Relaxed point defects in SnGe7Te8 (R3m)

Each is one defect in a periodic cell, named by the atoms that it adds and removes. Nearby atoms may have rearranged, and its site needn't be the most stable one. Unless it was free, the lattice is the bulk crystal's, which may come from another functional.

Br in place of one Te atom (BrGe28Sn4Te31, charge +1), relaxed in r2SCAN+rVV10:
64
Lattice="-8.4153 -4.8586 7.2788 0 9.7171 7.2788 -8.4153 4.8586 -7.2788" pbc="T T T"
Te -8.417 7.205 -5.19
Ge -8.411 2.594 -3.679
Te -8.416 4.71 -1.652
Te -10.457 8.386 -1.735
Te -6.378 8.389 -1.736
Te -12.623 4.67 -1.626
Te -4.208 4.671 -1.625
Te -8.414 11.951 -1.625
Ge -12.613 0.191 -0.068
Ge -4.209 0.19 -0.068
Ge -8.412 7.457 -0.1
Sn -8.414 0.096 0.012
Ge -10.506 3.813 -0.025
Ge -6.318 3.813 -0.024
Te -12.637 2.274 1.982
Te -4.193 2.277 1.983
Te -14.751 5.925 2
Te -10.512 5.901 1.984
Te -6.318 5.898 1.986
Te -2.077 5.928 2
Te -8.416 9.561 1.974
Te -10.531 13.176 1.998
Te -6.3 13.179 1.998
Te -8.415 2.342 2.073
Te -12.62 9.632 2.099
Te -4.21 9.634 2.1
Ge -12.626 5.004 3.545
Ge -4.194 5.004 3.543
Ge -12.623 -2.309 3.617
Ge -4.195 -2.313 3.616
Ge -14.731 1.395 3.631
Ge -10.531 1.396 3.596
Ge -6.291 1.395 3.596
Ge -2.092 1.393 3.634
Ge -8.409 4.981 3.587
Ge -10.496 8.684 3.615
Ge -6.326 8.684 3.616
Ge -8.409 -2.191 3.678
Ge -2.228 8.649 3.74
Ge -14.597 8.651 3.733
Te -10.477 3.523 5.501
Te -6.359 3.529 5.499
Te -12.655 7.143 5.592
Te -8.417 7.089 5.645
Te -4.178 7.144 5.592
Te -14.665 10.83 5.577
Te -10.586 10.82 5.553
Te -6.247 10.816 5.555
Te -2.17 10.837 5.577
Te -8.415 -0.108 5.678
Ge -8.412 2.496 7.031
Ge -10.551 6.224 7.202
Ge -6.278 6.225 7.205
Sn -8.415 -4.759 7.321
Ge -10.55 -1.023 7.301
Ge -6.271 -1.03 7.301
Sn -12.631 2.525 7.28
Sn -4.198 2.524 7.279
Ge -14.744 6.235 7.274
Ge -2.076 6.234 7.273
Te -10.502 8.276 9.281
Te -6.328 8.281 9.28
Br -8.409 4.593 9.419
Ge -8.407 0.122 10.894

Br in place of one Te atom (BrGe28Sn4Te31, charge -1), relaxed in r2SCAN+rVV10:
64
Lattice="-8.4153 -4.8586 7.2788 0 9.7171 7.2788 -8.4153 4.8586 -7.2788" pbc="T T T"
Te -8.404 7.2 -5.168
Ge -8.329 2.612 -3.697
Te -8.437 4.637 -1.665
Te -10.452 8.389 -1.719
Te -6.351 8.392 -1.728
Te -12.583 4.586 -1.648
Te -4.216 4.681 -1.588
Te -8.384 11.965 -1.625
Ge -4.22 0.183 -0.079
Ge -8.393 7.463 -0.075
Sn -8.4 0.085 0.048
Ge -10.511 3.733 0.026
Ge -6.311 3.778 -0.018
Ge -12.742 0.087 0.077
Te -8.408 9.52 1.924
Te -6.227 13.212 1.935
Te -12.609 2.278 2.025
Te -4.223 2.28 2.032
Te -14.72 5.876 2.004
Te -10.504 5.862 1.975
Te -6.333 5.89 2.004
Te -2.097 5.919 2.045
Te -12.614 9.578 2.014
Te -10.507 13.173 2.01
Te -8.42 2.349 2.105
Te -4.203 9.639 2.107
Ge -10.504 8.462 3.454
Ge -12.587 -2.306 3.641
Ge -8.433 -2.277 3.624
Ge -4.288 -2.292 3.61
Ge -10.513 1.352 3.629
Ge -6.313 1.379 3.642
Ge -12.634 4.985 3.616
Ge -8.392 4.97 3.64
Ge -4.214 5.024 3.606
Ge -6.292 8.647 3.608
Ge -14.718 1.387 3.652
Ge -2.108 1.408 3.671
Br -10.579 10.631 5.478
Te -6.283 10.804 5.543
Te -10.466 3.515 5.558
Te -6.395 3.536 5.561
Te -12.579 7.134 5.623
Te -8.443 7.103 5.648
Te -14.611 10.778 5.573
Te -2.174 10.835 5.59
Te -8.406 -0.139 5.689
Te -4.231 7.153 5.66
Ge -8.431 2.596 7.19
Ge -14.678 6.2 7.192
Ge -10.517 6.188 7.235
Ge -6.329 6.202 7.22
Sn -8.429 -4.754 7.309
Ge -6.319 -1.073 7.276
Ge -10.513 -1.049 7.267
Sn -12.612 2.526 7.302
Sn -4.221 2.501 7.28
Ge -2.103 6.256 7.289
Te -8.404 4.714 9.305
Te -10.515 8.315 9.306
Te -6.345 8.348 9.254
Ge -8.413 0.136 10.918
Ge -10.503 3.808 10.892
Ge -6.319 3.788 10.896

Br in place of one Te atom (BrGe28Sn4Te31, atomic moments summing to 0.5 μB), relaxed in r2SCAN+rVV10:
64
Lattice="-8.4153 -4.8586 7.2788 0 9.7171 7.2788 -8.4153 4.8586 -7.2788" pbc="T T T"
Te -8.41 7.198 -5.186
Ge -8.367 2.594 -3.739
Te -10.455 8.384 -1.728
Te -6.361 8.394 -1.73
Te -12.594 4.63 -1.618
Te -8.441 4.659 -1.64
Te -4.211 4.668 -1.619
Te -8.403 11.965 -1.643
Ge -4.204 0.178 -0.098
Ge -8.401 7.458 -0.103
Ge -6.307 3.797 -0.018
Ge -12.743 0.124 0.07
Sn -8.371 0.088 0.054
Ge -10.513 3.858 0.065
Te -8.4 9.547 1.947
Te -12.622 2.284 2.019
Te -4.212 2.271 1.999
Te -14.729 5.898 2.01
Te -10.51 5.935 2.03
Te -6.316 5.893 2.004
Te -2.091 5.893 2.005
Te -12.621 9.616 2.05
Te -10.52 13.174 2.006
Te -6.256 13.207 1.95
Te -8.417 2.355 2.096
Te -4.203 9.63 2.073
Ge -10.496 8.535 3.474
Ge -12.598 -2.308 3.635
Ge -8.428 -2.271 3.625
Ge -4.253 -2.307 3.567
Ge -14.728 1.396 3.642
Ge -6.303 1.399 3.631
Ge -2.103 1.39 3.628
Ge -12.655 5.027 3.641
Ge -8.378 4.983 3.64
Ge -4.196 5.014 3.589
Ge -6.289 8.665 3.599
Ge -10.512 1.395 3.657
Te -6.257 10.815 5.538
Te -2.173 10.818 5.54
Te -8.413 -0.148 5.648
Te -10.459 3.526 5.565
Te -6.388 3.537 5.562
Te -8.432 7.12 5.644
Te -4.213 7.142 5.625
Te -12.602 7.162 5.631
Br -10.603 10.7 5.601
Te -14.641 10.801 5.585
Ge -8.42 2.601 7.21
Ge -14.711 6.213 7.205
Ge -6.305 6.219 7.22
Ge -2.101 6.236 7.239
Sn -8.44 -4.755 7.287
Ge -10.514 -1.057 7.259
Ge -6.318 -1.056 7.265
Sn -12.616 2.52 7.305
Sn -4.219 2.517 7.269
Ge -10.514 6.23 7.263
Te -8.415 4.702 9.265
Te -10.522 8.32 9.292
Te -6.331 8.341 9.263
Ge -8.414 0.122 10.89
Ge -10.51 3.808 10.882
Ge -6.326 3.812 10.886

Br in place of one Te atom (BrGe28Sn4Te31, charge +1), relaxed in HSE06:
64
Lattice="-8.4153 -4.8586 7.2788 0 9.7171 7.2788 -8.4153 4.8586 -7.2788" pbc="T T T"
Te -8.413 7.202 -5.188
Ge -8.378 2.586 -3.751
Te -10.452 8.38 -1.739
Te -6.369 8.39 -1.735
Te -8.409 11.955 -1.651
Te -12.601 4.634 -1.609
Te -8.436 4.67 -1.626
Te -4.209 4.656 -1.625
Ge -4.208 0.17 -0.1
Ge -8.405 7.455 -0.115
Sn -8.372 0.087 0.041
Ge -6.305 3.805 -0.007
Ge -12.747 0.13 0.052
Ge -10.513 3.89 0.068
Te -8.391 9.554 1.945
Te -6.26 13.187 1.944
Te -12.624 2.288 2.029
Te -4.208 2.271 1.998
Te -14.733 5.899 2.011
Te -10.511 5.94 2.048
Te -6.314 5.887 2.002
Te -2.091 5.886 1.995
Te -10.523 13.167 1.985
Te -8.42 2.361 2.108
Te -12.629 9.632 2.057
Te -4.204 9.632 2.082
Ge -10.497 8.561 3.467
Ge -12.591 -2.318 3.632
Ge -8.43 -2.27 3.618
Ge -4.235 -2.322 3.563
Ge -14.731 1.407 3.65
Ge -6.306 1.406 3.637
Ge -2.1 1.386 3.63
Ge -12.658 5.035 3.634
Ge -8.373 4.973 3.64
Ge -4.194 5.011 3.585
Ge -6.29 8.671 3.611
Ge -10.509 1.408 3.673
Te -6.392 3.533 5.547
Te -6.247 10.814 5.536
Te -2.183 10.813 5.527
Te -8.41 -0.159 5.646
Te -10.451 3.527 5.57
Te -8.428 7.113 5.65
Te -4.209 7.139 5.622
Te -12.606 7.16 5.641
Br -10.617 10.693 5.619
Te -14.65 10.805 5.58
Ge -8.418 2.602 7.207
Ge -14.714 6.219 7.208
Ge -6.303 6.224 7.224
Ge -2.099 6.233 7.234
Sn -8.438 -4.764 7.284
Ge -6.314 -1.051 7.275
Ge -10.512 -1.048 7.271
Sn -12.614 2.519 7.3
Sn -4.215 2.515 7.259
Ge -10.515 6.24 7.27
Te -8.412 4.7 9.273
Te -10.517 8.319 9.287
Te -6.325 8.322 9.258
Ge -8.413 0.111 10.891
Ge -10.512 3.813 10.892
Ge -6.318 3.812 10.893

Br in place of one Te atom (BrGe28Sn4Te31, atomic moments summing to 0.4 μB), relaxed in HSE06:
64
Lattice="-8.4153 -4.8586 7.2788 0 9.7171 7.2788 -8.4153 4.8586 -7.2788" pbc="T T T"
Te -8.415 7.212 -5.179
Ge -8.384 2.575 -3.71
Te -10.448 8.384 -1.735
Te -6.359 8.389 -1.728
Te -8.404 11.957 -1.65
Te -12.605 4.633 -1.619
Te -8.431 4.675 -1.637
Te -4.212 4.663 -1.624
Ge -4.205 0.183 -0.108
Ge -8.406 7.455 -0.108
Sn -8.386 0.1 0.038
Ge -6.307 3.801 -0.016
Ge -12.737 0.129 0.062
Ge -10.509 3.836 0.05
Te -8.389 9.55 1.931
Te -6.256 13.191 1.945
Te -12.615 2.291 2.025
Te -4.209 2.277 2.008
Te -14.738 5.896 2.005
Te -10.515 5.92 2.039
Te -6.319 5.888 1.998
Te -2.094 5.894 1.999
Te -10.521 13.176 1.994
Te -8.425 2.366 2.102
Te -12.632 9.635 2.05
Te -4.201 9.644 2.083
Ge -10.499 8.54 3.474
Ge -12.592 -2.305 3.638
Ge -8.431 -2.27 3.62
Ge -4.226 -2.325 3.607
Ge -14.724 1.406 3.646
Ge -6.308 1.407 3.636
Ge -2.104 1.394 3.644
Ge -12.66 5.033 3.642
Ge -8.379 4.982 3.649
Ge -4.197 5.011 3.582
Ge -6.291 8.667 3.609
Ge -10.511 1.392 3.664
Te -10.456 3.523 5.549
Te -6.251 10.806 5.536
Te -2.178 10.813 5.525
Te -6.401 3.537 5.552
Te -8.433 7.111 5.647
Te -4.211 7.148 5.631
Te -12.591 7.151 5.638
Br -10.61 10.67 5.593
Te -14.647 10.8 5.576
Te -8.415 -0.152 5.651
Ge -8.431 2.602 7.195
Ge -14.703 6.225 7.201
Ge -6.307 6.225 7.218
Ge -2.099 6.247 7.246
Sn -8.434 -4.755 7.284
Ge -10.516 -1.05 7.259
Ge -6.318 -1.053 7.27
Sn -12.605 2.526 7.294
Sn -4.211 2.514 7.268
Ge -10.513 6.231 7.267
Te -8.418 4.709 9.272
Te -10.513 8.318 9.275
Te -6.324 8.322 9.263
Ge -8.415 0.117 10.897
Ge -10.511 3.809 10.887
Ge -6.319 3.81 10.9

N in place of one Te atom (Ge28NSn4Te31, charge -1), loosely relaxed in r2SCAN+rVV10:
64
Lattice="-8.4153 -4.8586 7.2788 0 9.7171 7.2788 -8.4153 4.8586 -7.2788" pbc="T T T"
Te -6.318 3.509 -5.242
Te -8.41 7.202 -5.161
Ge -8.404 2.533 -3.73
Te -10.445 8.384 -1.703
Te -6.373 8.418 -1.685
Te -12.585 4.628 -1.61
Te -8.431 4.683 -1.617
Te -4.202 4.674 -1.602
Te -8.417 11.967 -1.608
Ge -4.245 0.177 -0.113
Ge -10.493 3.763 0.034
Ge -6.323 3.785 -0.029
Ge -8.409 7.478 -0.049
Ge -6.361 11.109 0.077
Te -10.486 5.808 1.903
Te -10.522 13.21 1.949
Te -10.51 -1.328 2.012
Te -6.3 -1.313 1.997
Te -4.196 2.281 2.028
Te -14.735 5.848 1.969
Te -6.306 5.877 1.995
Te -2.088 5.899 2.026
Te -8.434 9.561 2.024
Te -12.631 2.281 2.1
Te -8.377 2.335 2.142
Te -12.623 9.642 2.098
Te -4.193 9.654 2.087
Ge -12.601 4.846 3.47
Ge -8.405 4.874 3.547
Ge -12.628 -2.32 3.621
Ge -8.375 -2.274 3.584
Ge -4.244 -2.317 3.551
Ge -2.095 1.392 3.649
Ge -4.201 5.019 3.606
Ge -6.322 8.707 3.605
Ge -14.724 1.416 3.691
Ge -10.499 1.398 3.656
Ge -6.28 1.406 3.672
Ge -10.6 8.903 4.086
Te -14.622 10.808 5.439
N -10.691 10.192 5.543
Te -6.291 10.814 5.516
Te -10.441 3.565 5.604
Te -6.366 3.557 5.589
Te -2.17 10.831 5.568
Te -8.4 -0.147 5.67
Te -12.634 7.096 5.663
Te -8.411 7.132 5.694
Te -4.211 7.159 5.656
Ge -12.181 9.815 6.681
Sn -8.958 9.941 6.846
Sn -8.347 -4.738 7.249
Ge -6.285 -1.086 7.243
Ge -8.399 2.602 7.2
Ge -10.499 -1.045 7.281
Sn -12.61 2.529 7.304
Sn -4.192 2.529 7.32
Ge -10.52 6.254 7.287
Ge -6.282 6.294 7.339
Ge -2.108 6.269 7.275
Te -8.429 4.721 9.27
Ge -8.392 0.115 10.905
Ge -10.51 3.847 10.924
Ge -6.319 3.836 10.87

N in place of one Te atom (Ge28NSn4Te31, charge +1), loosely relaxed in r2SCAN+rVV10:
64
Lattice="-8.4153 -4.8586 7.2788 0 9.7171 7.2788 -8.4153 4.8586 -7.2788" pbc="T T T"
Te -8.417 7.193 -5.184
Ge -8.408 2.551 -3.676
Ge -12.441 2.507 -3.533
Te -14.646 1.142 -1.661
Te -2.181 1.128 -1.671
Te -6.4 8.341 -1.731
Te -10.449 8.375 -1.715
Te -8.353 11.976 -1.658
Te -4.224 4.629 -1.605
Te -12.626 4.657 -1.608
Te -8.419 4.671 -1.635
Ge -12.614 0.096 -0.075
Ge -4.195 0.123 -0.099
Ge -8.428 7.408 -0.096
Sn -8.399 0.011 0.047
Ge -10.512 3.792 0.003
Ge -6.334 3.752 -0.014
Te -12.661 2.22 1.965
Te -4.201 2.244 2.018
Te -10.546 5.861 1.991
Te -6.327 5.866 1.994
Te -14.771 5.986 2.017
Te -2.058 5.971 2.02
Te -8.461 9.52 1.988
Te -6.313 13.129 1.995
Te -10.509 13.178 2.012
Te -8.413 2.268 2.077
Te -12.539 9.664 2.079
Te -4.292 9.556 2.16
Ge -10.574 1.288 3.547
Ge -12.688 4.981 3.533
Ge -4.195 4.967 3.533
Ge -12.652 -2.385 3.608
Ge -14.746 1.358 3.633
Ge -2.094 1.377 3.649
Ge -8.423 4.928 3.597
Ge -6.406 8.61 3.632
Ge -6.303 1.421 3.679
Ge -10.503 8.604 3.674
Ge -2.409 8.507 3.868
Te -10.532 3.4 5.403
Te -6.368 3.513 5.465
Te -12.657 7.095 5.617
Te -4.123 7.155 5.562
Te -10.553 10.765 5.589
Te -6.248 10.761 5.582
Te -8.494 7.001 5.677
Te -8.415 -0.048 5.755
Ge -8.483 2.431 7.001
Ge -10.642 6.053 7.176
Ge -2.028 6.223 7.235
Sn -8.4 -4.773 7.321
Ge -10.557 -1.029 7.334
Sn -12.645 2.475 7.266
Sn -4.202 2.536 7.294
Ge -14.761 6.183 7.266
Ge -6.302 -0.992 7.38
Ge -6.531 6.096 7.449
Te -10.563 8.163 9.159
Te -6.227 8.184 9.346
N -7.27 6.212 9.463
Ge -6.64 4.623 10.462
Ge -8.49 7.238 10.72
Ge -8.397 0.138 10.894

N in place of one Te atom (Ge28NSn4Te31, atomic moments summing to 0.5 μB), relaxed in r2SCAN+rVV10:
64
Lattice="-8.4153 -4.8586 7.2788 0 9.7171 7.2788 -8.4153 4.8586 -7.2788" pbc="T T T"
Te -8.421 7.214 -5.303
Te -10.602 1.198 -1.763
Te -6.233 1.203 -1.757
Te -10.393 8.287 -1.754
Te -6.424 8.308 -1.76
Te -8.413 11.939 -1.694
Ge -12.624 0.192 -0.178
Ge -4.196 0.197 -0.174
Ge -8.387 7.292 -0.169
Sn -8.416 0.16 -0.043
Ge -6.589 3.926 0.021
Sn -12.57 7.365 0.027
Sn -4.257 7.359 0.028
Ge -10.278 3.842 0.109
N -8.423 3.712 0.214
Te -10.55 13.142 1.864
Te -6.282 13.141 1.864
Te -12.723 2.264 2.029
Te -4.136 2.278 2.003
Te -8.46 2.44 2.01
Te -14.738 5.887 1.969
Te -2.097 5.89 1.973
Te -12.644 9.628 2.043
Te -8.412 9.594 2.008
Te -4.185 9.621 2.041
Te -6.33 5.944 2.149
Te -10.507 5.964 2.149
Ge -8.407 12.133 3.345
Ge -4.215 -2.275 3.549
Ge -2.053 1.336 3.549
Ge -12.601 -2.278 3.551
Ge -8.411 -2.216 3.553
Ge -14.804 1.321 3.592
Ge -12.646 5.005 3.605
Ge -4.176 4.999 3.608
Ge -10.553 8.716 3.644
Ge -8.412 4.953 3.735
Ge -6.266 8.717 3.652
Ge -10.736 1.354 3.756
Ge -6.091 1.353 3.755
Te -12.475 -0.096 5.403
Te -4.342 -0.091 5.412
Te -14.675 10.836 5.484
Te -2.158 10.834 5.482
Te -8.415 -0.114 5.581
Te -10.487 3.536 5.617
Te -6.36 3.536 5.611
Te -12.611 7.165 5.624
Te -4.22 7.162 5.619
Te -8.416 7.166 5.7
Sn -8.413 -4.741 7.241
Ge -10.497 -1.022 7.193
Ge -6.322 -1.021 7.179
Ge -8.415 2.609 7.235
Ge -14.714 6.206 7.189
Ge -2.106 6.203 7.187
Ge -10.533 6.282 7.291
Ge -6.291 6.284 7.29
Te -8.415 4.719 9.241
Te -10.499 8.392 9.225
Te -6.332 8.398 9.229
Ge -8.408 0.132 10.875
Ge -10.5 3.834 10.872
Ge -6.321 3.836 10.873

As in place of one Te atom (AsGe56Sn8Te63, charge -1), loosely relaxed in r2SCAN+rVV10:
128
Lattice="-8.4153 -14.5757 0 -16.8305 0 0 -8.4153 -4.8586 -14.5577" pbc="T T T"
Te -29.46 -17.012 -12.523
Te -25.256 -16.981 -12.472
Te -21.053 -17.007 -12.498
Te -16.844 -16.98 -12.46
Te -27.338 -13.382 -12.45
Te -23.179 -13.377 -12.464
Te -14.759 -13.375 -12.464
Te -25.264 -9.723 -12.5
Te -21.054 -9.693 -12.461
Te -16.846 -9.723 -12.501
Te -12.644 -9.693 -12.468
Te -18.965 -6.084 -12.478
Te -14.748 -6.07 -12.496
Te -10.562 -6.086 -12.469
Te -18.928 -13.376 -12.443
Te -23.136 -6.094 -12.45
Ge -31.529 -18.225 -11.053
Ge -27.338 -18.219 -11.064
Ge -23.137 -18.227 -11.06
Ge -18.93 -18.22 -11.056
Ge -23.142 -10.93 -11.054
Ge -14.718 -10.927 -11.056
Ge -16.816 -7.277 -11.061
Ge -29.429 -14.583 -11.047
Ge -25.237 -14.584 -10.971
Ge -21.027 -14.58 -11.039
Ge -16.813 -14.576 -10.969
Ge -27.335 -10.934 -11.033
Ge -18.916 -10.93 -11.041
Ge -25.229 -7.293 -11.041
Ge -21.023 -7.28 -10.977
Ge -12.654 -7.267 -10.993
Te -27.301 -15.761 -8.921
Te -23.21 -15.763 -8.893
Te -18.887 -15.761 -8.92
Te -14.801 -15.759 -8.895
Te -25.258 -12.217 -8.91
Te -16.843 -12.219 -8.911
Te -21.051 -12.149 -8.859
Te -12.635 -12.147 -8.859
Te -23.095 -8.473 -8.916
Te -19.004 -8.478 -8.892
Te -14.676 -8.473 -8.918
Te -10.583 -8.461 -8.871
Te -21.052 -4.932 -8.917
Te -16.842 -4.863 -8.867
Te -12.631 -4.933 -8.908
Te -8.432 -4.868 -8.86
Ge -25.23 -16.994 -7.425
Ge -16.819 -16.995 -7.419
Ge -27.334 -13.364 -7.44
Ge -23.139 -13.367 -7.424
Ge -18.915 -13.368 -7.439
Ge -14.713 -13.369 -7.426
Ge -21.028 -9.708 -7.421
Ge -12.597 -9.687 -7.405
Ge -23.125 -6.082 -7.437
Ge -18.926 -6.086 -7.431
Ge -14.701 -6.082 -7.436
Ge -10.514 -6.083 -7.399
Sn -29.442 -17.003 -7.288
Sn -16.806 -9.72 -7.287
Sn -12.601 -2.437 -7.284
Sn -25.22 -9.723 -7.249
Te -25.256 -14.575 -5.212
Te -16.84 -14.565 -5.213
Te -21.047 -14.544 -5.178
Te -12.638 -14.549 -5.18
Te -10.558 -10.956 -5.175
Te -18.958 -10.943 -5.18
Te -21.052 -7.294 -5.213
Te -16.849 -7.267 -5.175
Te -12.647 -7.288 -5.212
Te -8.43 -7.258 -5.174
Te -18.93 -3.661 -5.163
Te -14.758 -3.654 -5.181
Te -6.351 -3.653 -5.181
Te -23.09 -10.97 -5.128
Te -14.743 -10.965 -5.142
Te -10.511 -3.603 -5.125
Ge -27.328 -15.784 -3.76
Ge -23.129 -15.781 -3.771
Ge -14.722 -15.783 -3.774
Ge -23.119 -8.523 -3.753
Ge -18.927 -8.501 -3.768
Ge -10.518 -8.501 -3.785
Ge -21.032 -4.865 -3.76
Ge -18.912 -15.664 -3.675
Ge -16.846 -12.164 -3.724
Ge -25.201 -12.146 -3.75
Ge -12.624 -12.147 -3.681
Ge -14.715 -8.517 -3.745
Ge -16.81 -4.86 -3.689
Ge -12.587 -4.831 -3.743
Ge -8.418 -4.836 -3.684
Ge -20.902 -12.205 -3.603
As -19.046 -13.351 -1.713
Te -23.089 -13.323 -1.653
Te -14.691 -13.334 -1.647
Te -10.594 -13.334 -1.61
Te -21.055 -9.809 -1.645
Te -16.864 -9.755 -1.592
Te -12.637 -9.796 -1.636
Te -8.436 -9.721 -1.589
Te -18.886 -6.044 -1.64
Te -14.807 -6.046 -1.613
Te -10.467 -6.045 -1.643
Te -6.376 -6.04 -1.608
Te -16.841 -2.502 -1.632
Te -8.43 -2.498 -1.638
Te -12.63 -2.428 -1.589
Te -4.22 -2.432 -1.58
Ge -20.851 -14.439 -0.275
Ge -18.965 -11.185 -0.292
Sn -17.02 -14.462 -0.17
Ge -23.129 -10.941 -0.178
Ge -14.727 -10.947 -0.177
Ge -16.825 -7.299 -0.152
Ge -8.395 -7.276 -0.151
Ge -18.914 -3.652 -0.158
Ge -10.505 -3.646 -0.175
Ge -12.626 -14.567 -0.144
Ge -10.515 -10.948 -0.149
Ge -14.706 -3.642 -0.146
Ge -6.306 -3.64 -0.141
Sn -25.216 -14.57 -0.012
Sn -21.017 -7.305 -0.01
Sn -12.612 -7.288 -0.015

Bi in place of one Te atom (BiGe56Sn8Te63, charge -1), relaxed in r2SCAN+rVV10:
128
Lattice="-8.4153 -14.5757 0 -16.8305 0 0 -8.4153 -4.8586 -14.5577" pbc="T T T"
Te -29.464 -17.006 -12.49
Te -25.26 -16.987 -12.454
Te -21.054 -17.006 -12.489
Te -16.842 -16.976 -12.461
Te -23.18 -13.373 -12.457
Te -14.763 -13.374 -12.452
Te -25.259 -9.719 -12.489
Te -16.843 -9.72 -12.485
Te -23.129 -6.085 -12.453
Te -18.972 -6.086 -12.454
Te -10.553 -6.079 -12.457
Te -27.348 -13.374 -12.436
Te -18.926 -13.374 -12.435
Te -21.051 -9.695 -12.449
Te -12.636 -9.697 -12.448
Te -14.719 -6.088 -12.435
Ge -31.573 -18.243 -11.027
Ge -27.355 -18.216 -11.049
Ge -23.104 -18.214 -11.03
Ge -18.875 -18.24 -11.03
Ge -29.44 -14.597 -11.034
Ge -25.234 -14.582 -10.976
Ge -21.027 -14.594 -11.035
Ge -16.815 -14.579 -10.959
Ge -27.31 -10.922 -11.03
Ge -23.148 -10.923 -11.049
Ge -18.912 -10.931 -11.026
Ge -14.719 -10.932 -11.042
Ge -21.026 -7.289 -10.962
Ge -16.817 -7.293 -11.032
Ge -12.603 -7.291 -10.96
Ge -25.221 -7.23 -11.021
Bi -8.435 -4.865 -8.954
Te -27.302 -15.762 -8.917
Te -23.216 -15.758 -8.89
Te -18.897 -15.753 -8.913
Te -14.797 -15.75 -8.885
Te -25.257 -12.226 -8.91
Te -16.845 -12.215 -8.898
Te -12.637 -12.151 -8.853
Te -23.089 -8.484 -8.907
Te -19.005 -8.472 -8.884
Te -14.686 -8.477 -8.906
Te -10.601 -8.482 -8.883
Te -21.042 -4.934 -8.903
Te -16.845 -4.861 -8.852
Te -12.648 -4.935 -8.904
Te -21.051 -12.149 -8.85
Ge -16.822 -17.026 -7.452
Ge -23.152 -6.066 -7.465
Ge -25.234 -17 -7.423
Ge -27.334 -13.368 -7.435
Ge -23.132 -13.371 -7.418
Ge -18.919 -13.369 -7.427
Ge -14.718 -13.374 -7.417
Ge -21.028 -9.708 -7.416
Ge -12.609 -9.713 -7.416
Ge -18.929 -6.081 -7.417
Ge -14.71 -6.08 -7.43
Ge -10.493 -6.074 -7.442
Sn -25.233 -9.721 -7.288
Sn -16.82 -9.72 -7.27
Sn -21.028 -2.433 -7.29
Sn -12.609 -2.435 -7.289
Te -25.258 -14.579 -5.209
Te -21.05 -14.557 -5.172
Te -16.841 -14.572 -5.198
Te -12.639 -14.556 -5.171
Te -23.135 -10.947 -5.158
Te -18.968 -10.941 -5.159
Te -10.559 -10.944 -5.176
Te -21.042 -7.294 -5.197
Te -16.845 -7.269 -5.159
Te -12.647 -7.298 -5.2
Te -8.427 -7.267 -5.176
Te -18.928 -3.658 -5.159
Te -14.763 -3.659 -5.174
Te -10.512 -3.659 -5.166
Te -6.347 -3.658 -5.18
Te -14.722 -10.945 -5.149
Ge -27.329 -15.789 -3.751
Ge -23.134 -15.792 -3.768
Ge -18.904 -15.796 -3.752
Ge -14.727 -15.798 -3.768
Ge -25.234 -12.152 -3.757
Ge -18.936 -8.501 -3.752
Ge -10.514 -8.498 -3.771
Ge -21.03 -4.869 -3.753
Ge -12.605 -4.871 -3.755
Ge -16.815 -12.157 -3.729
Ge -21.019 -12.148 -3.684
Ge -12.618 -12.148 -3.686
Ge -23.115 -8.5 -3.75
Ge -14.701 -8.504 -3.73
Ge -16.819 -4.869 -3.685
Ge -8.403 -4.864 -3.695
Te -23.095 -13.329 -1.635
Te -19.006 -13.333 -1.604
Te -14.682 -13.332 -1.626
Te -10.591 -13.328 -1.608
Te -21.044 -9.791 -1.623
Te -12.637 -9.79 -1.623
Te -8.428 -9.72 -1.573
Te -18.885 -6.047 -1.626
Te -14.801 -6.039 -1.6
Te -10.474 -6.047 -1.634
Te -6.384 -6.044 -1.608
Te -16.843 -2.5 -1.626
Te -8.427 -2.502 -1.628
Te -12.635 -2.43 -1.574
Te -4.22 -2.429 -1.57
Te -16.841 -9.717 -1.547
Ge -23.116 -10.939 -0.155
Ge -10.502 -3.65 -0.155
Ge -21.022 -14.562 -0.142
Ge -12.611 -14.56 -0.137
Ge -18.918 -10.943 -0.113
Ge -14.704 -10.937 -0.13
Ge -10.515 -10.941 -0.139
Ge -16.815 -7.269 -0.106
Ge -8.403 -7.282 -0.142
Ge -14.719 -3.654 -0.138
Ge -6.302 -3.651 -0.139
Ge -18.913 -3.649 -0.148
Sn -25.232 -14.574 -0.01
Sn -21.022 -7.293 -0.002
Sn -12.613 -7.292 0
Sn -8.402 -0.001 0

Cu in place of one Sn atom (CuGe28Sn3Te32, charge -1), loosely relaxed in r2SCAN+rVV10:
64
Lattice="-8.4153 -4.8586 7.2788 0 9.7171 7.2788 -8.4153 4.8586 -7.2788" pbc="T T T"
Te -10.488 3.543 -5.285
Te -6.34 3.536 -5.284
Te -8.419 7.108 -5.256
Ge -8.407 2.588 -3.698
Te -10.443 8.39 -1.678
Te -6.391 8.392 -1.686
Te -14.729 1.1 -1.625
Te -2.11 1.097 -1.628
Te -12.629 4.656 -1.597
Te -8.417 4.706 -1.584
Te -4.207 4.653 -1.603
Te -8.419 11.898 -1.576
Ge -12.667 0.163 -0.056
Ge -4.157 0.162 -0.055
Ge -8.409 7.457 -0.057
Sn -8.411 0.089 0.042
Ge -10.527 3.803 0.009
Ge -6.298 3.803 0.01
Te -12.619 2.271 2.033
Te -4.216 2.278 2.04
Te -14.74 5.853 2
Te -10.514 5.894 2.043
Te -6.317 5.892 2.044
Te -2.095 5.853 1.993
Te -8.416 9.575 2.05
Te -8.417 2.34 2.116
Te -12.612 9.632 2.11
Te -4.219 9.636 2.108
Ge -12.687 -2.351 3.575
Ge -4.14 -2.36 3.588
Ge -8.414 -2.262 3.635
Ge -14.742 1.352 3.598
Ge -2.084 1.361 3.608
Ge -12.644 5.01 3.611
Ge -8.407 4.964 3.643
Ge -4.178 5.01 3.608
Ge -10.522 1.39 3.656
Ge -6.303 1.387 3.656
Ge -10.519 8.686 3.663
Ge -6.299 8.687 3.664
Te -8.419 -0.151 5.644
Te -10.455 3.52 5.591
Te -6.384 3.525 5.59
Te -10.604 10.818 5.598
Te -6.228 10.818 5.596
Te -12.641 7.135 5.682
Te -8.416 7.094 5.691
Te -4.195 7.137 5.684
Ge -10.495 -1.111 7.243
Ge -8.414 2.599 7.244
Ge -6.332 -1.106 7.252
Sn -12.624 2.477 7.291
Sn -4.208 2.478 7.292
Ge -14.735 6.242 7.306
Ge -10.524 6.249 7.307
Ge -2.091 6.249 7.313
Ge -6.3 6.253 7.308
Te -8.418 4.702 9.294
Te -10.54 8.321 9.304
Te -6.294 8.323 9.309
Ge -8.412 -0.125 10.763
Ge -10.502 3.875 10.99
Ge -6.327 3.877 10.997
Cu -8.417 4.645 13.347
